Relaxed point defects in Mn3P2O8 (P21/c)

Each is one defect in a periodic cell, named by the atoms that it adds and removes. Nearby atoms may have rearranged, and its site needn't be the most stable one. Unless it was free, the lattice is the bulk crystal's, which may come from another functional.

One O vacancy (Mn24O63P16, net moment 40 μB), relaxed in r2SCAN+U:
103
Lattice="0.8274 6.6851 8.9441 -0.8274 6.6851 -8.9441 -10.507 -20.0552 -0.0005" pbc="T T T"
O -3.104 2.265 -8.173
O -7.906 -6.762 -7.733
O -10.264 -12.511 -7.323
P -3.444 1.085 -7.232
O -9.466 -9.167 -6.191
P -5.627 -2.239 -6.23
O -3.065 1.374 -5.773
O -6.426 -3.455 -5.716
O -1.168 3.228 -5.71
Mn -6.237 -5.639 -5.639
Mn -0.985 7.738 -5.606
O -5.967 -1.054 -5.295
O -0.728 5.637 -5.273
Mn -8.34 -10.009 -4.557
Mn -3.022 3.314 -4.493
O -10.627 -12.323 -3.653
O -5.394 -5.645 -3.69
Mn -5.124 -1.058 -3.351
Mn -10.366 -14.428 -3.345
O -10.119 -9.918 -3.257
O -4.887 -3.25 -3.255
O -8.238 -8.05 -3.213
O -3.015 -1.383 -3.178
O -2.958 5.28 -3.145
O -7.212 -10.844 -2.904
P -5.706 -4.457 -2.758
O -7.227 -4.172 -2.841
O -1.976 2.481 -2.829
P -0.442 8.944 -2.759
P -0.45 2.23 -2.741
P -7.837 -7.773 -1.757
O -6.307 -7.538 -1.664
P -2.601 -1.098 -1.726
P -2.564 5.58 -1.691
O -6.337 -0.874 -1.635
O -1.039 5.867 -1.614
O -10.562 -18.098 -1.278
O -10.539 -11.348 -1.288
O -5.314 -4.748 -1.298
O -5.32 1.967 -1.322
O -8.643 -13.215 -1.244
Mn -8.39 -11.037 -1.191
O -8.631 -6.559 -1.236
O -3.393 0.123 -1.218
Mn -8.445 -4.373 -1.144
Mn -3.218 -4.373 -1.138
Mn -3.2 2.318 -1.11
O -8.174 -8.958 -0.821
O -2.938 -2.283 -0.789
O -2.849 4.398 -0.739
Mn -0.053 6.958 -0.105
Mn -5.247 -6.707 -0.01
Mn -5.239 -0.017 -0.018
O -7.629 -11.056 0.784
O -7.579 -4.374 0.781
O -2.284 2.303 0.815
Mn -7.331 -8.958 1.122
Mn -7.337 -2.267 1.149
Mn -2.037 -2.297 1.122
O -7.094 -6.769 1.223
O -1.848 -0.107 1.218
Mn -1.907 4.385 1.191
O -1.771 6.565 1.215
O -5.215 -8.643 1.26
O -5.199 -1.946 1.262
O 0.072 11.42 1.278
O -9.441 -12.574 1.611
O -4.136 -5.868 1.616
O -4.181 0.874 1.599
P -7.923 -12.258 1.706
P -7.915 -5.558 1.712
P -2.653 1.107 1.725
P -10.212 -15.616 2.667
P -10.054 -8.916 2.741
P -4.797 -2.239 2.717
O -8.525 -9.15 2.842
O -3.275 -2.519 2.804
O -3.272 4.204 2.798
O -7.544 -11.967 3.168
O -7.526 -5.273 3.174
O -5.618 -3.445 3.215
O -2.295 1.362 3.196
Mn -5.404 -5.641 3.303
Mn -0.129 7.691 3.344
O -0.368 3.181 3.363
O -5.108 -1.048 3.65
O 0.048 5.614 3.698
Mn -7.465 -10.028 4.459
Mn -2.213 3.354 4.471
O -4.542 -5.643 5.239
O -9.785 -12.325 5.278
Mn -9.537 -14.437 5.575
Mn -4.243 -1.051 5.587
O -9.326 -9.924 5.699
O -4.035 -3.242 5.655
O -7.43 -8.069 5.763
O -1.137 2.514 6.13
P -4.866 -4.442 6.155
P -7.042 -7.774 7.222
O -0.246 5.827 7.297
O -2.554 0.105 7.744
O -7.418 -8.938 8.17
Mn -9.677 -13.359 8.923
